Relaxed structures from a DFT study of these cases:
- an N vacancy with added S near the interface of Si3N4 on Si(001)
- an N vacancy near the interface of Si3N4 on Si(001)

They can include metastable forms and reference structures, such as a clean host or a free molecule. Learned potentials proposed many of the starting structures, and made any amorphous part.

A periodic cell (H18N71Si163, charge -1), relaxed in r2SCAN:
252
Lattice="11.5491 0 0 0 11.5491 0 0.5542 0.4135 28.1478" pbc="T T T"
N 6.864 3.513 0.025
Si 6.576 8.931 0.042
N 11.407 5.001 0.063
N 6.574 10.621 0.124
H 0.11 5.967 0.237
N 4.042 3.916 0.46
N 4.169 0.213 0.569
Si 9.721 0.442 0.803
Si 9.934 4.531 0.963
Si 9.722 8.451 0.982
Si 2.479 3.449 1.132
Si 5.645 3.786 1.212
Si 2.557 11.512 1.232
Si 2.815 7.72 1.322
Si 5.657 11.402 1.41
Si 5.212 7.824 1.541
Si 9.968 2.358 2.218
Si 2.123 5.659 2.336
Si 9.769 6.367 2.366
Si 5.883 5.799 2.506
Si 9.625 10.194 2.487
Si 5.992 1.91 2.578
Si 2.162 9.633 2.571
Si 2.262 1.803 2.697
Si 5.714 9.668 2.928
Si 8.032 2.166 3.728
Si 0.181 6.052 3.698
Si 0.199 2.15 3.789
Si 7.87 6.047 3.771
Si 0.096 9.884 3.766
Si 3.96 5.773 3.884
Si 4.138 1.938 4.049
Si 7.818 9.849 3.958
Si 3.835 9.736 4.216
Si 0.173 4.112 5.116
Si 7.918 4.082 5.125
Si 0.157 7.925 5.141
Si 0.157 0.228 5.191
Si 7.882 0.275 5.226
Si 7.844 7.886 5.244
Si 4.035 3.933 5.303
Si 3.938 7.703 5.319
Si 3.989 0.13 5.483
Si 9.815 4.07 6.527
Si 9.801 0.192 6.595
Si 2.051 4.042 6.571
Si 6.005 4.043 6.568
Si 5.917 7.847 6.603
Si 2.009 7.855 6.616
Si 9.8 7.867 6.557
Si 2.001 0.215 6.686
Si 5.991 0.202 6.675
Si 9.796 2.157 7.921
Si 9.796 9.787 7.944
Si 2.022 2.163 7.991
Si 5.954 2.154 7.982
Si 2.036 5.946 7.97
Si 5.948 5.945 7.97
Si 9.792 5.963 7.951
Si 2.05 9.784 7.973
Si 5.947 9.778 7.963
Si 3.987 2.168 9.306
Si 7.887 2.158 9.315
Si 3.988 5.976 9.302
Si 7.862 5.97 9.332
Si 3.997 9.797 9.307
Si 7.864 9.777 9.312
Si 11.669 2.167 9.357
Si 11.693 5.954 9.352
Si 11.701 9.773 9.353
Si 3.992 0.202 10.611
Si 7.868 0.197 10.612
Si 11.7 0.198 10.643
Si 3.974 4.084 10.692
Si 7.851 4.066 10.716
Si 3.985 7.878 10.709
Si 7.837 7.884 10.717
Si 11.705 7.854 10.75
Si 11.695 4.077 10.752
Si 5.926 0.243 11.937
Si 2.083 0.231 11.988
Si 9.778 11.703 11.979
Si 2.086 4.107 12.111
Si 5.892 4.096 12.05
Si 9.765 4.09 12.084
Si 2.089 7.865 12.14
Si 5.898 7.89 12.094
Si 9.752 7.851 12.076
Si 5.841 2.135 13.336
Si 9.8 2.086 13.286
Si 5.913 9.915 13.328
Si 2.135 2.133 13.385
Si 9.777 9.797 13.376
Si 2.038 9.888 13.372
Si 5.87 5.966 13.507
Si 9.743 5.984 13.515
Si 2.11 5.963 13.612
Si 7.831 2.039 14.528
Si 11.72 2.054 14.638
Si 7.831 9.766 14.688
Si 3.977 10.094 14.666
Si 11.68 9.818 14.774
Si 4.001 2.227 14.854
Si 7.785 5.88 14.883
Si 11.665 5.973 14.916
Si 4.045 5.987 15.07
Si 7.795 11.744 15.936
Si 11.663 3.89 16.042
Si 4.087 8.233 15.996
Si 7.868 3.776 16.056
Si 7.745 7.883 16.144
Si 11.599 11.774 16.101
Si 11.819 7.953 16.247
Si 3.875 0.359 16.27
Si 4.067 3.967 16.492
Si 9.794 3.17 17.247
H 9.587 9.782 17.188
Si 9.623 0.696 17.323
Si 1.915 4.693 17.254
Si 9.723 8.287 17.304
Si 2.322 8.616 17.438
Si 5.961 11.719 17.394
Si 5.881 8.544 17.473
Si 6.177 3.243 17.611
Si 1.822 11.779 17.655
N 6.045 10.148 18.191
N 2.074 10.151 18.32
N 6.273 1.566 18.445
N 2.746 7.422 18.641
N 9.801 4.016 18.833
H 6.36 6.66 18.781
N 5.648 7.386 18.756
N 6.652 4.337 18.945
H 6.799 10.112 18.889
N 1.318 4.726 18.954
H 11.551 7.198 19.019
Si 4.184 6.839 19.442
Si 9.874 11.106 19.436
N 4.021 5.106 19.468
N 11.104 9.861 19.485
Si 8.237 4.061 19.647
Si 1.335 7.284 19.648
Si 9.82 8.658 19.613
Si 11.353 4.23 19.669
Si 1.223 10.092 19.849
Si 0.688 1.179 20.048
N 8.703 9.995 20.111
Si 6.432 1.673 20.196
Si 5.379 4.286 20.187
Si 2.472 4.908 20.298
N 10.574 0.76 20.386
N 0.523 2.839 20.497
H 9.977 1.564 20.55
N 7.846 2.601 20.588
N 1.601 8.7 20.649
N 5.127 2.686 20.705
N 1.773 6.323 20.945
H 4.011 10.225 20.892
N 1.568 11.463 20.908
N 9.329 7.71 21.002
N 8.421 5.021 21.078
H 6.132 8.624 21.06
N 10.989 4.994 21.224
N 4.189 7.17 21.219
N 6.019 0.53 21.491
H 6.545 5.769 21.599
Si 2.615 7.725 21.591
Si 8.356 9.155 21.605
N 5.808 5.078 21.668
Si 9.642 6.095 21.674
N 3.124 4.332 21.814
N 6.631 9.165 21.767
Si 11.292 3.408 21.945
N 4.013 10.359 21.906
Si 8.333 3.555 21.967
Si 4.918 1.761 22.148
Si 4.314 5.681 22.213
N 9.819 2.739 22.347
Si 5.728 10.542 22.292
Si 2.677 11.427 22.278
N 3.211 1.527 22.372
H 11.631 8.699 22.452
Si 2.544 3.061 22.82
H 11.058 11.497 22.799
N 0.851 2.976 23.145
N 11.348 7.954 23.078
N 2.46 8.063 23.179
N 8.983 9.494 23.234
N 9.335 6.368 23.416
N 8.03 3.766 23.683
N 8.251 0.907 23.846
N 5.471 2.008 23.81
Si 9.848 8.046 23.831
N 10.918 11.472 23.81
Si 9.142 2.374 23.869
N 4.244 5.909 23.918
N 2.141 10.807 23.865
Si 1.138 7.41 23.962
N 6.078 10.798 24.005
N 1.386 5.764 24.081
Si 9.251 11.039 24.172
H 4.471 7.902 24.26
Si 6.617 0.858 24.438
N 3.09 3.49 24.371
Si 2.702 9.22 24.382
H 0.612 5.24 24.476
Si 8.422 5.281 24.463
Si 2.846 5.169 24.734
N 4.338 8.787 24.74
Si 12.016 2.716 24.788
Si 0.815 11.505 24.787
N 7.072 6.258 24.878
N 10.313 2.477 25.037
Si 5.522 5.601 25.014
Si 4.484 2.762 25.058
Si 5.596 9.747 25.295
N 1.429 8.397 25.376
N 1.307 1.462 25.519
N 10.116 8.363 25.563
N 5.256 4.102 25.787
N 11.974 4.055 25.86
N 8.827 10.808 25.853
N 9.132 4.83 26.002
N 6.601 0.989 26.184
Si 10.339 3.679 26.225
N 11.892 10.69 26.162
N 3.941 1.7 26.304
N 7.007 8.81 26.28
Si 11.676 9.01 26.284
Si 6.797 7.043 26.434
Si 8.839 9.197 26.355
N 2.833 5.312 26.475
N 4.785 10.557 26.531
N 5.224 6.481 26.565
Si 2.318 1.694 26.924
Si 5.058 0.616 26.997
H 4.083 10.01 27.01
Si 8.023 11.915 27.027
Si 1.429 4.549 27.131
Si 4.458 5.033 27.062
H 10.324 3.223 27.613
Si 8.602 5.046 27.667
N 7.825 6.555 27.674
Si 12.009 11.057 27.837
N 9.055 1.312 27.89
N 2.066 3.16 27.92
H 2.994 8.321 28.038
N 11.615 9.228 28.049
N 2.05 11.866 27.988
H 7.749 2.956 28.118
H 8.414 7.284 28.066
N 8.856 8.98 28.067

A periodic cell (H18N71Si163, net moment 1 μB), relaxed in r2SCAN:
252
Lattice="11.5491 0 0 0 11.5491 0 0.5542 0.4135 28.1478" pbc="T T T"
N 6.847 3.522 0.024
Si 6.558 8.941 0.043
N 11.39 5.015 0.075
N 6.555 10.63 0.122
H 0.089 5.983 0.242
N 4.026 3.927 0.459
N 4.154 0.218 0.57
Si 9.708 0.447 0.797
Si 9.918 4.546 0.975
Si 9.71 8.453 0.976
Si 2.468 3.457 1.139
Si 5.629 3.795 1.211
Si 2.546 11.517 1.238
Si 2.81 7.727 1.328
Si 5.644 11.411 1.409
Si 5.206 7.832 1.548
Si 9.963 2.363 2.216
Si 2.119 5.665 2.34
Si 9.764 6.38 2.374
Si 5.879 5.806 2.506
Si 9.624 10.199 2.483
Si 5.987 1.917 2.576
Si 2.162 9.639 2.579
Si 2.263 1.807 2.703
Si 5.714 9.679 2.93
Si 8.032 2.168 3.724
Si 0.181 6.061 3.7
Si 0.199 2.154 3.787
Si 7.868 6.052 3.771
Si 0.096 9.89 3.767
Si 3.961 5.777 3.887
Si 7.821 9.853 3.956
Si 4.142 1.938 4.055
Si 3.839 9.742 4.222
Si 0.184 4.117 5.11
Si 7.928 4.086 5.118
Si 0.167 7.933 5.141
Si 0.165 0.233 5.192
Si 7.893 0.279 5.225
Si 7.852 7.891 5.242
Si 4.047 3.936 5.303
Si 3.95 7.707 5.319
Si 4.005 0.132 5.494
Si 9.83 4.073 6.516
Si 9.811 0.196 6.598
Si 2.064 4.045 6.566
Si 6.021 4.046 6.564
Si 2.022 7.859 6.614
Si 5.931 7.85 6.602
Si 9.81 7.872 6.553
Si 2.013 0.216 6.688
Si 6.013 0.202 6.685
Si 9.818 2.167 7.916
Si 9.818 5.964 7.938
Si 9.813 9.787 7.946
Si 2.042 2.168 7.987
Si 5.982 2.163 7.982
Si 2.059 5.947 7.965
Si 5.972 5.948 7.965
Si 2.072 9.783 7.974
Si 5.977 9.772 7.973
Si 4.013 2.174 9.296
Si 7.917 2.172 9.316
Si 4.014 5.978 9.295
Si 7.895 5.971 9.316
Si 11.716 5.953 9.342
Si 4.025 9.797 9.304
Si 7.895 9.766 9.333
Si 11.691 2.171 9.351
Si 11.722 9.768 9.35
Si 4.025 0.206 10.597
Si 7.903 0.207 10.601
Si 11.725 0.197 10.628
Si 4.007 4.088 10.686
Si 7.891 4.088 10.717
Si 11.723 4.082 10.745
Si 11.737 7.844 10.747
Si 4.026 7.876 10.703
Si 7.893 7.852 10.733
Si 5.962 0.247 11.919
Si 2.113 0.232 11.96
Si 5.927 4.103 12.047
Si 9.809 11.698 11.969
Si 2.119 4.105 12.101
Si 9.807 4.097 12.097
Si 9.812 7.824 12.114
Si 2.126 7.869 12.124
Si 5.944 7.869 12.088
Si 5.897 2.141 13.32
Si 9.815 2.083 13.271
Si 2.087 9.892 13.343
Si 6.003 9.903 13.282
Si 2.156 2.129 13.359
Si 9.819 9.798 13.374
Si 5.912 5.954 13.533
Si 2.157 5.967 13.594
Si 9.816 5.955 13.588
Si 7.87 2.026 14.541
Si 11.735 2.056 14.601
Si 4.071 10.062 14.568
Si 7.886 9.777 14.697
Si 11.73 9.848 14.748
Si 4.039 2.22 14.794
Si 7.826 5.873 14.913
Si 11.777 5.98 14.977
Si 4.067 5.996 15.076
Si 4.135 8.269 15.976
Si 7.885 11.747 15.973
Si 11.652 0.246 16.081
Si 4.003 0.303 16.133
Si 7.889 3.762 16.066
Si 11.737 3.845 16.079
Si 7.779 7.888 16.146
Si 11.863 8.028 16.248
Si 4.069 3.915 16.501
H 9.608 9.797 17.177
Si 9.816 3.179 17.273
Si 9.756 8.303 17.295
Si 9.717 0.716 17.379
Si 2.38 8.739 17.414
Si 6.024 11.718 17.384
Si 1.997 0.355 17.453
Si 5.917 8.552 17.473
Si 6.194 3.244 17.636
Si 1.941 3.401 17.582
N 6.073 10.154 18.186
N 2.106 10.301 18.292
N 6.274 1.573 18.448
N 2.788 7.442 18.528
N 5.664 7.395 18.749
H 6.407 6.707 18.839
H 11.604 7.146 18.849
N 9.793 4.015 18.854
H 6.815 10.112 18.899
N 6.664 4.34 18.953
N 1.37 4.407 18.965
N 4.034 5.103 19.429
Si 4.187 6.84 19.404
Si 1.361 7.328 19.508
N 11.074 9.886 19.486
Si 9.821 11.11 19.522
Si 9.796 8.658 19.604
Si 8.235 4.058 19.682
Si 11.327 4.156 19.727
Si 1.201 10.16 19.795
N 8.639 9.95 20.064
Si 6.408 1.683 20.211
Si 5.378 4.297 20.186
Si 2.49 4.884 20.247
Si 0.4 1.1 20.309
N 1.615 8.72 20.52
N 7.815 2.613 20.627
N 11.889 2.756 20.596
N 10.344 0.605 20.746
N 5.1 2.7 20.702
N 1.746 6.32 20.783
H 3.973 10.253 20.883
H 9.745 1.391 20.996
N 9.3 7.708 20.989
H 6.095 8.651 21.036
N 1.494 11.459 20.956
N 8.404 5.031 21.101
N 10.98 5.007 21.239
N 4.146 7.166 21.183
N 5.985 0.54 21.49
Si 2.561 7.721 21.514
H 6.509 5.799 21.606
Si 8.317 9.148 21.595
N 5.781 5.097 21.667
Si 9.627 6.11 21.684
N 3.08 4.355 21.8
N 6.592 9.172 21.759
N 3.977 10.381 21.897
Si 11.224 3.445 22.023
Si 8.266 3.586 22.015
Si 4.882 1.773 22.15
Si 4.278 5.697 22.206
Si 5.693 10.55 22.292
Si 2.649 11.444 22.295
N 3.172 1.548 22.366
N 9.752 2.791 22.416
H 11.581 8.748 22.479
Si 2.504 3.081 22.823
H 11.012 11.488 22.813
N 11.302 7.951 23.04
N 2.4 8.075 23.106
N 0.813 2.995 23.18
N 8.952 9.505 23.22
N 9.309 6.377 23.423
N 7.954 3.79 23.731
N 5.437 2.012 23.809
Si 9.815 8.058 23.828
N 10.892 11.475 23.827
N 8.215 0.921 23.856
Si 9.077 2.402 23.927
N 4.214 5.929 23.91
Si 1.099 7.411 23.924
N 2.118 10.819 23.867
N 6.045 10.802 24.001
N 1.356 5.767 24.065
H 4.443 7.901 24.236
Si 9.222 11.052 24.173
Si 2.668 9.216 24.337
Si 6.581 0.86 24.442
N 3.07 3.508 24.364
H 0.591 5.252 24.491
Si 8.387 5.307 24.486
Si 2.819 5.184 24.734
N 4.301 8.793 24.702
Si 11.976 2.721 24.819
Si 0.792 11.512 24.796
N 7.042 6.289 24.884
Si 5.493 5.623 25.012
N 10.27 2.49 25.075
Si 4.458 2.776 25.06
N 1.397 8.399 25.331
Si 5.554 9.749 25.289
N 1.28 1.469 25.533
N 10.093 8.377 25.554
N 5.229 4.121 25.782
N 11.947 4.07 25.876
N 8.801 10.816 25.851
N 9.112 4.864 26.017
N 6.572 0.993 26.185
Si 10.311 3.707 26.249
N 11.887 10.687 26.166
N 3.916 1.714 26.307
N 6.978 8.824 26.285
Si 11.66 9.009 26.272
Si 6.763 7.06 26.444
Si 8.816 9.206 26.354
N 2.806 5.324 26.473
N 4.746 10.563 26.522
N 5.189 6.5 26.564
Si 2.297 1.703 26.936
Si 5.031 0.62 26.996
H 4.037 10.021 27
Si 8 11.924 27.026
Si 1.408 4.561 27.143
Si 4.433 5.047 27.062
H 10.29 3.251 27.636
Si 8.577 5.069 27.683
N 7.786 6.569 27.689
Si 11.997 11.054 27.84
N 9.038 1.317 27.889
N 2.048 3.171 27.93
H 2.986 8.33 28.045
N 11.603 9.219 28.042
N 2.034 11.873 27.998
H 7.737 2.966 28.117
H 8.377 7.3 28.075
N 8.839 8.988 28.065

A periodic cell (H18N71Si163, net moment 1 μB), relaxed in r2SCAN:
252
Lattice="11.5491 0 0 0 11.5491 0 0.5542 0.4135 28.1478" pbc="T T T"
N 6.86 3.514 0.027
Si 6.571 8.933 0.042
N 11.405 5.004 0.067
N 6.571 10.623 0.124
H 0.106 5.971 0.235
N 4.039 3.921 0.46
N 4.167 0.21 0.569
Si 9.72 0.443 0.799
Si 9.932 4.536 0.967
Si 9.72 8.45 0.979
Si 2.478 3.451 1.135
Si 5.641 3.79 1.212
Si 2.557 11.513 1.236
Si 2.813 7.726 1.326
Si 5.655 11.405 1.41
Si 5.21 7.829 1.544
Si 9.969 2.361 2.216
Si 2.123 5.664 2.338
Si 9.769 6.372 2.368
Si 5.882 5.804 2.506
Si 9.626 10.197 2.483
Si 5.991 1.914 2.578
Si 2.163 9.638 2.578
Si 2.265 1.805 2.701
Si 5.716 9.674 2.93
Si 8.033 2.172 3.725
Si 0.182 6.062 3.699
Si 0.2 2.158 3.788
Si 7.871 6.055 3.769
Si 0.096 9.892 3.767
Si 3.961 5.781 3.885
Si 7.821 9.856 3.957
Si 4.141 1.943 4.053
Si 3.838 9.744 4.22
Si 0.175 4.121 5.113
Si 7.922 4.091 5.12
Si 0.159 7.936 5.141
Si 0.159 0.237 5.191
Si 7.886 0.284 5.224
Si 7.847 7.895 5.242
Si 4.04 3.941 5.303
Si 3.943 7.711 5.319
Si 3.996 0.137 5.49
Si 9.819 4.083 6.523
Si 9.803 0.205 6.597
Si 2.055 4.053 6.567
Si 6.011 4.054 6.566
Si 2.013 7.867 6.614
Si 5.923 7.858 6.602
Si 9.801 7.88 6.557
Si 2.004 0.225 6.686
Si 6.002 0.211 6.68
Si 9.8 2.175 7.919
Si 9.798 5.976 7.948
Si 9.798 9.8 7.947
Si 2.027 2.176 7.987
Si 5.964 2.17 7.982
Si 2.042 5.957 7.965
Si 5.956 5.957 7.968
Si 2.056 9.794 7.971
Si 5.96 9.785 7.969
Si 3.994 2.184 9.297
Si 7.896 2.18 9.319
Si 3.994 5.992 9.295
Si 7.871 5.987 9.329
Si 11.699 5.968 9.346
Si 4.007 9.812 9.302
Si 7.874 9.789 9.329
Si 11.706 9.784 9.35
Si 11.675 2.182 9.352
Si 4 0.219 10.601
Si 7.875 0.221 10.614
Si 11.703 0.211 10.632
Si 3.982 4.1 10.683
Si 7.863 4.093 10.721
Si 11.701 4.094 10.746
Si 3.998 7.894 10.7
Si 7.857 7.887 10.732
Si 11.714 7.864 10.747
Si 5.928 0.265 11.934
Si 2.089 0.246 11.969
Si 5.894 4.114 12.049
Si 9.786 11.713 11.975
Si 2.096 4.12 12.101
Si 9.781 4.106 12.094
Si 2.103 7.895 12.126
Si 5.906 7.91 12.094
Si 9.777 7.856 12.1
Si 9.798 2.096 13.281
Si 5.851 2.158 13.339
Si 5.931 9.937 13.319
Si 2.132 2.146 13.366
Si 9.786 9.816 13.381
Si 2.053 9.913 13.361
Si 5.893 5.983 13.51
Si 2.13 5.988 13.584
Si 9.769 5.983 13.555
Si 7.836 2.043 14.532
Si 11.721 2.063 14.618
Si 3.997 10.132 14.642
Si 7.84 9.784 14.689
Si 3.99 2.239 14.834
Si 11.696 9.858 14.764
Si 7.796 5.892 14.904
Si 11.72 6.015 14.926
Si 4.061 6.041 15.041
Si 7.803 11.755 15.945
Si 11.679 3.904 16.032
Si 4.105 8.286 15.982
Si 11.608 0.255 16.105
Si 7.871 3.779 16.057
Si 7.748 7.902 16.146
Si 11.825 8.015 16.244
Si 3.88 0.376 16.263
Si 4.079 3.999 16.47
H 9.586 9.793 17.178
Si 9.633 0.702 17.332
Si 9.798 3.179 17.261
Si 9.725 8.299 17.302
Si 2.342 8.662 17.423
Si 5.963 11.735 17.392
Si 1.926 3.71 17.485
Si 5.888 8.564 17.476
Si 6.188 3.262 17.635
Si 1.82 0.297 17.671
N 6.048 10.167 18.191
N 2.081 10.191 18.308
N 6.266 1.588 18.443
N 2.754 7.399 18.561
N 5.642 7.394 18.74
N 9.807 4.012 18.844
H 6.386 6.705 18.818
N 1.356 4.559 18.936
H 11.573 7.138 18.925
H 6.796 10.133 18.896
N 6.67 4.348 18.954
N 4.039 5.087 19.443
Si 4.178 6.825 19.412
N 11.097 9.855 19.468
Si 9.861 11.097 19.45
Si 1.345 7.281 19.568
Si 9.809 8.651 19.611
Si 8.246 4.058 19.668
Si 11.348 4.187 19.704
Si 1.216 10.094 19.83
Si 0.634 1.142 20.105
N 8.687 9.978 20.097
Si 6.429 1.677 20.205
Si 5.392 4.29 20.196
Si 2.497 4.877 20.272
N 10.529 0.711 20.462
N 0.475 2.794 20.537
N 7.844 2.6 20.598
N 1.601 8.676 20.584
H 9.937 1.508 20.679
N 5.128 2.692 20.711
N 1.76 6.294 20.852
H 4.004 10.222 20.889
N 1.553 11.438 20.923
N 9.321 7.7 20.994
H 6.125 8.631 21.045
N 8.426 5.016 21.094
N 10.994 4.983 21.233
N 4.163 7.154 21.191
N 6.012 0.528 21.485
H 6.538 5.788 21.609
Si 2.583 7.696 21.553
Si 8.348 9.147 21.605
N 5.806 5.091 21.671
Si 9.646 6.094 21.684
N 3.117 4.331 21.806
N 6.622 9.16 21.761
N 4.009 10.358 21.902
Si 11.277 3.399 21.978
Si 8.321 3.554 21.988
Si 4.911 1.759 22.152
Si 4.305 5.683 22.212
Si 5.721 10.537 22.291
Si 2.675 11.421 22.284
N 3.202 1.526 22.363
N 9.804 2.736 22.369
H 11.613 8.727 22.486
Si 2.537 3.059 22.823
H 11.05 11.494 22.802
N 11.33 7.939 23.058
N 2.435 8.055 23.14
N 0.846 2.971 23.162
N 8.978 9.49 23.23
N 9.332 6.363 23.422
N 8.014 3.764 23.7
N 8.243 0.902 23.848
N 5.464 2.002 23.81
Si 9.839 8.041 23.835
N 10.915 11.467 23.814
Si 9.127 2.371 23.892
N 4.236 5.912 23.914
Si 1.124 7.399 23.946
N 2.138 10.802 23.862
N 6.071 10.792 24.001
N 1.379 5.754 24.068
H 4.466 7.893 24.247
Si 9.247 11.037 24.174
Si 6.609 0.85 24.44
N 3.091 3.491 24.366
Si 2.693 9.206 24.356
H 0.61 5.232 24.478
Si 8.414 5.281 24.474
Si 2.841 5.168 24.733
N 4.327 8.782 24.717
Si 12.008 2.71 24.804
Si 0.815 11.501 24.789
N 7.067 6.263 24.878
Si 5.516 5.605 25.012
N 10.304 2.474 25.053
Si 4.482 2.762 25.06
Si 5.582 9.741 25.291
N 1.42 8.389 25.352
N 1.305 1.457 25.524
N 10.112 8.363 25.561
N 5.251 4.105 25.785
N 11.969 4.055 25.865
N 8.824 10.806 25.853
N 9.128 4.834 26.009
N 6.595 0.983 26.183
Si 10.334 3.682 26.236
N 11.898 10.682 26.162
N 3.938 1.701 26.306
N 7 8.811 26.28
Si 11.676 9.003 26.279
Si 6.789 7.045 26.436
Si 8.834 9.195 26.357
N 2.827 5.312 26.472
N 4.773 10.552 26.526
N 5.214 6.486 26.561
Si 2.317 1.693 26.93
Si 5.053 0.61 26.997
H 4.066 10.009 27.003
Si 8.02 11.915 27.027
Si 1.425 4.55 27.135
Si 4.453 5.036 27.061
H 10.32 3.229 27.625
Si 8.596 5.051 27.674
N 7.815 6.556 27.679
Si 12.009 11.053 27.836
N 9.053 1.313 27.887
N 2.065 3.161 27.924
H 2.99 8.328 28.042
N 11.614 9.221 28.046
N 2.048 11.866 27.993
H 7.745 2.957 28.12
H 8.403 7.287 28.07
N 8.852 8.98 28.067
